Relaxed surfaces of Nb12N13 (C2/m)

Miller indices refer to the conventional cell with roughly a = 5.2 Å, b = 8.9 Å, c = 35.8 Å, beta = 92.8°. A slab's termination, or an adsorbate's site, needn't be the most stable one. Unless it was free, the lattice is the bulk crystal's, which may come from another functional.

A (001) slab (39 N and 36 Nb atoms), relaxed in RPBE with the first 61 atoms held:
75
Lattice="5.1996 0 0 -2.6002 4.5028 0 0 0 50.5499" pbc="T T F"
N 3.457 0 11.462
N 0.871 1.509 11.462
N -1.729 2.994 11.462
Nb 1.731 0 12.888
Nb -0.865 1.499 12.888
Nb 1.734 3.004 12.888
N 3.457 0 14.315
N 0.871 1.509 14.315
N -1.729 2.994 14.315
Nb 1.715 0 15.785
Nb -0.858 1.485 15.785
Nb 1.742 3.017 15.785
N 3.458 0 17.098
N 0.871 1.509 17.098
N -1.729 2.994 17.098
Nb 2.6 1.501 18.385
Nb 0 3.002 18.385
N 1.742 0 19.673
N -0.871 1.509 19.673
N 1.728 2.994 19.673
Nb 3.484 0 20.985
Nb 0.857 1.485 20.985
Nb -1.742 3.017 20.985
N 1.743 0 22.455
N -0.872 1.509 22.455
N 1.728 2.993 22.455
Nb 3.469 0 23.882
Nb 0.865 1.499 23.882
Nb -1.735 3.004 23.882
N 1.743 0 25.309
N -0.872 1.509 25.309
N 1.728 2.994 25.309
Nb 3.484 0 26.779
Nb 0.858 1.485 26.779
Nb -1.742 3.017 26.779
N 1.742 0 28.092
N -0.871 1.509 28.092
N 1.728 2.994 28.092
Nb 2.6 1.501 29.38
Nb 0 3.002 29.38
N 3.458 0 30.667
N 0.871 1.509 30.667
N -1.729 2.994 30.667
Nb 1.715 0 31.981
Nb -0.858 1.485 31.981
Nb 1.742 3.018 31.981
N 3.457 0 33.446
N 0.871 1.509 33.446
N -1.729 2.994 33.446
Nb 1.732 0 34.868
Nb -0.866 1.5 34.868
Nb 1.734 3.003 34.868
N 3.466 0 36.27
N 0.866 1.501 36.27
N -1.733 3.001 36.27
Nb 2.599 1.502 37.672
Nb 0.001 3.002 37.672
Nb 2.598 4.501 37.672
N 3.462 0.008 39.094
N 0.862 1.493 39.094
N -1.724 3.002 39.094
Nb 2.6 1.501 7.746
N 3.45 0.027 8.659
N 0.898 1.502 8.659
N 3.451 2.974 8.659
Nb -0.823 1.501 9.991
Nb 1.711 3.041 9.991
Nb -0.89 4.465 9.991
Nb 2.554 1.501 40.56
Nb 0.023 3.04 40.56
Nb 2.622 4.464 40.56
N 3.481 0.025 41.894
N 0.837 1.5 41.894
N -1.718 2.977 41.893
Nb -0.867 1.501 42.803

A (001) slab with CO added as an adsorbate (1 C, 39 N, 36 Nb and 1 O atoms), relaxed in RPBE with the first 68 atoms held:
77
Lattice="2.5994 4.5028 0 -5.1996 0 0 0 0 50.5499" pbc="T T F"
Nb -0.867 1.501 6.497
N -1.719 0.025 7.406
N 0.837 1.5 7.406
N -1.718 2.977 7.406
Nb -2.645 1.501 8.74
Nb 0.023 3.04 8.74
Nb -2.578 4.464 8.74
N -1.738 0.008 10.206
N 0.862 1.493 10.206
N -1.724 3.002 10.206
Nb -2.601 1.502 11.628
Nb 0.001 3.002 11.628
Nb 2.598 4.501 11.628
N -1.734 0 13.03
N 0.866 1.501 13.03
N -1.733 3.001 13.03
Nb -3.468 0 14.432
Nb -0.866 1.5 14.432
Nb 1.734 3.003 14.432
N -1.743 0 15.853
N 0.871 1.509 15.854
N -1.729 2.994 15.853
Nb -3.484 0 17.319
Nb -0.858 1.485 17.319
Nb 1.742 3.018 17.319
N -1.742 0 18.633
N 0.871 1.509 18.633
N -1.729 2.994 18.633
Nb -2.6 1.501 19.919
Nb 0 3.002 19.919
N -3.457 0 21.208
N -0.871 1.509 21.208
N 1.728 2.994 21.208
Nb -1.716 0 22.521
Nb 0.858 1.485 22.521
Nb -1.742 3.017 22.521
N -3.457 0 23.991
N -0.872 1.509 23.991
N 1.728 2.994 23.991
Nb -1.731 0 25.418
Nb 0.865 1.499 25.418
Nb -1.735 3.004 25.418
N -3.457 0 26.845
N -0.872 1.509 26.845
N 1.728 2.993 26.845
Nb -1.715 0 28.315
Nb 0.857 1.485 28.315
Nb -1.742 3.017 28.315
N -3.458 0 29.627
N -0.871 1.509 29.627
N 1.728 2.994 29.627
Nb -2.6 1.501 30.915
Nb 0 3.002 30.915
N -1.742 0 32.202
N 0.871 1.509 32.202
N -1.729 2.994 32.202
Nb -3.484 0 33.515
Nb -0.858 1.485 33.515
Nb 1.742 3.017 33.515
N -1.743 0 34.985
N 0.871 1.509 34.985
N -1.729 2.994 34.985
Nb -3.469 0 36.412
Nb -0.865 1.499 36.412
Nb 1.734 3.004 36.412
N -1.743 0 37.838
N 0.871 1.509 37.838
N -1.729 2.994 37.838
Nb -0.872 4.496 39.245
Nb -0.849 1.49 39.326
Nb 1.714 3.012 39.326
N -4.32 1.474 40.609
N 0.833 4.501 40.609
N -1.704 3.052 40.669
Nb -2.799 1.159 41.749
C -1.705 3.052 42.032
O -1.146 4.023 42.715

A (001) slab with CO added as an adsorbate (1 C, 39 N, 36 Nb and 1 O atoms), relaxed in RPBE with the first 68 atoms held:
77
Lattice="2.5994 4.5028 0 -5.1996 0 0 0 0 50.5499" pbc="T T F"
Nb -0.867 1.501 6.497
N -1.719 0.025 7.406
N 0.837 1.5 7.406
N -1.718 2.977 7.406
Nb -2.645 1.501 8.74
Nb 0.023 3.04 8.74
Nb -2.578 4.464 8.74
N -1.738 0.008 10.206
N 0.862 1.493 10.206
N -1.724 3.002 10.206
Nb -2.601 1.502 11.628
Nb 0.001 3.002 11.628
Nb 2.598 4.501 11.628
N -1.734 0 13.03
N 0.866 1.501 13.03
N -1.733 3.001 13.03
Nb -3.468 0 14.432
Nb -0.866 1.5 14.432
Nb 1.734 3.003 14.432
N -1.743 0 15.853
N 0.871 1.509 15.854
N -1.729 2.994 15.853
Nb -3.484 0 17.319
Nb -0.858 1.485 17.319
Nb 1.742 3.018 17.319
N -1.742 0 18.633
N 0.871 1.509 18.633
N -1.729 2.994 18.633
Nb -2.6 1.501 19.919
Nb 0 3.002 19.919
N -3.457 0 21.208
N -0.871 1.509 21.208
N 1.728 2.994 21.208
Nb -1.716 0 22.521
Nb 0.858 1.485 22.521
Nb -1.742 3.017 22.521
N -3.457 0 23.991
N -0.872 1.509 23.991
N 1.728 2.994 23.991
Nb -1.731 0 25.418
Nb 0.865 1.499 25.418
Nb -1.735 3.004 25.418
N -3.457 0 26.845
N -0.872 1.509 26.845
N 1.728 2.993 26.845
Nb -1.715 0 28.315
Nb 0.857 1.485 28.315
Nb -1.742 3.017 28.315
N -3.458 0 29.627
N -0.871 1.509 29.627
N 1.728 2.994 29.627
Nb -2.6 1.501 30.915
Nb 0 3.002 30.915
N -1.742 0 32.202
N 0.871 1.509 32.202
N -1.729 2.994 32.202
Nb -3.484 0 33.515
Nb -0.858 1.485 33.515
Nb 1.742 3.017 33.515
N -1.743 0 34.985
N 0.871 1.509 34.985
N -1.729 2.994 34.985
Nb -3.469 0 36.412
Nb -0.865 1.499 36.412
Nb 1.734 3.004 36.412
N -1.743 0 37.838
N 0.871 1.509 37.838
N -1.729 2.994 37.838
Nb -0.829 1.5 39.315
Nb 1.714 3.035 39.316
Nb -0.886 4.47 39.315
N -1.761 0.045 40.63
N -4.281 1.501 40.63
N -1.758 2.956 40.63
Nb -2.6 1.501 41.617
C -2.602 1.496 43.891
O -2.602 1.494 45.053
